Relaxed point defects in SrBiO3 (P21/c)

Each is one defect in a periodic cell, named by the atoms that it adds and removes. Nearby atoms may have rearranged, and its site needn't be the most stable one. Unless it was free, the lattice is the bulk crystal's, which may come from another functional.

One interstitial P atom (Bi16O48PSr16), relaxed in r2SCAN with the lattice free:
81
Lattice="-12.0419 0.0001 0.0822 -6.0711 -6.2719 8.6031 -6.0712 6.2459 8.5842" pbc="T T T"
O -10.596 0.972 2.029
Sr -2.964 -0.303 2.122
O -5.442 0.384 2.15
Sr -8.632 -0.53 2.558
O -13.327 -2.027 3.934
O -13.909 1.396 3.917
O -7.245 -2.133 4.031
O -7.593 1.062 4.163
Bi -5.833 -0.008 4.345
Bi -9.149 3.081 4.446
Bi -12.047 0.025 4.459
O -4.718 1.851 4.841
O -10.076 -1.405 4.852
O -10.865 1.693 5.138
O -15.7 -1.736 5.783
O -13.936 -3.866 6.237
O -8.432 -3.621 6.351
Sr -11.718 -2.791 6.393
Sr -6.07 -2.826 6.382
O -12.73 -0.315 6.448
O -14.484 3.035 6.353
Sr -6.026 3.35 6.384
O -6.514 -0.297 6.544
Sr -8.958 0.292 6.458
O -8.522 2.932 6.512
Sr -12.028 3.407 6.534
Sr -15.123 0.625 6.604
Bi -14.859 -2.501 7.702
O -16.385 4.874 8.033
O -10.856 -4.466 8.073
O -10.301 -1.033 8.123
O -10.359 5.021 8.222
O -16.488 -4.299 8.316
O -17.166 1.931 8.308
O -11.094 1.911 8.32
O -16.198 -0.78 8.367
Bi -9.095 -3.262 8.548
Bi -6.214 6.065 8.47
Bi -12.03 0.018 8.582
Bi -12.069 6.204 8.606
Bi -18.102 0.03 8.664
Bi -9.111 3.084 8.651
Bi -15.189 3.236 8.711
O -13 -1.858 8.859
O -7.099 -1.83 8.912
O -13.812 1.027 8.918
O -7.888 1.099 8.886
O -7.889 -4.915 9.182
O -7.333 4.436 9.25
O -13.376 4.469 9.271
O -14.392 -4.726 9.67
P -15.868 -4.315 9.76
O -16.023 -2.912 10.372
Sr -15.103 -0.411 10.644
Sr -9.052 -0.399 10.558
Sr -12.231 -3.412 10.724
O -17.591 0.179 10.732
O -11.496 0.184 10.66
Sr -12.198 2.712 10.733
Sr -18.538 -3.35 10.83
O -9.718 -2.948 10.827
Sr -18.215 2.715 10.817
O -15.805 3.455 10.893
O -9.937 3.619 11.14
O -20.057 1.294 12.157
O -14.053 1.279 12.239
O -13.422 -1.826 12.275
O -19.575 -1.813 12.407
Bi -12.216 -0.115 12.821
Bi -9.157 -3.121 12.868
Bi -18.251 -0.042 12.937
Bi -15.102 2.993 12.9
Bi -21.031 2.986 12.982
O -10.41 -1.481 13.326
O -16.828 1.851 13.293
O -16.48 -1.45 13.403
O -10.644 1.858 13.552
Sr -21.254 0.11 14.997
Sr -15.363 0.174 14.983
O -12.97 -0.495 15.097
O -18.803 -0.416 15.097
